K2AgF5 (P4/mmm)

K2AgF5 was derived from Cs2AgF5 (P4/mmm; itself a constructed crystal) by replacing Cs by K.

r2SCAN: meta-GGA DFT (our DFT code), gave the structure
PBEsol: plane-wave DFT (our DFT code), relaxed for itself
PET-MAD-S 1.6: machine-learned potential, relaxed for itself
HSE06: hybrid DFT (our DFT code), relaxed for itself

Computing times, on virtual CPUs of a shared AMD EPYC server
Method | k-points | One run
r2SCAN (our DFT code) | 6×6×9 | 32 s on 1 CPU
PBEsol (our DFT code) | 6×6×9 | 28 s on 1 CPU
r2SCAN+D3(BJ) (GPAW) | 6×6×9 | not given
HSE06 (our DFT code) | 6×6×9 | 30 s on 6 CPUs
HSE12s (our DFT code) | 6×6×9 | 33 s on 6 CPUs
PET-MAD-S 1.6 | n/a | under 1 s on 1 CPU
One run is the wall time to compute the 8-atom cell from scratch, at fixed geometry with those k-points, plus any analysis of its bands, orbitals and charges, which differs between methods.

A machine-learned potential finds that this structure, once disturbed, distorts and gains at least 19 meV per atom. The density of states is a broadened average over interpolated bands, and can be 20% or more from the value at the Fermi level itself.

The crystal is tetragonal, P4/mmm (No. 123), with a = 5.796 Å, c = 4.283 Å. Its sites are F 1b (0, 0, 1/2), 4j (0.244, 0.244, 0); Ag 1a (0, 0, 0); K 2e (0, 1/2, 1/2).

Property | Method and value
Formation energy (eV/atom) | r2SCAN gives −2.106, PBEsol gives −1.932, PET-MAD-S 1.6 gives −2.134, HSE06 gives −1.932
Volume per atom (Å³) | r2SCAN gives 17.98, PBEsol gives 18.12, PET-MAD-S 1.6 gives 17.83, HSE06 gives 19.17
Bulk modulus (GPa) | PET-MAD-S 1.6 gives 24
Density of states within 0.4 eV of E_F (states/eV per atom) | r2SCAN gives 0.42, PBEsol gives 0.43
Shear modulus (GPa) | PET-MAD-S 1.6 gives 4
Debye temperature from elasticity (K) | PET-MAD-S 1.6 gives 149

It has no band gap in r2SCAN, and the states at the Fermi level are mainly F p and Ag d. Local-orbital LDA in the program SIESTA disagrees on the Debye temperature from elasticity, giving 210 K.

At 0 K, r2SCAN finds a vibration that is very soft or unstable, though local-orbital LDA in the program SIESTA finds no imaginary vibration at the zone centre.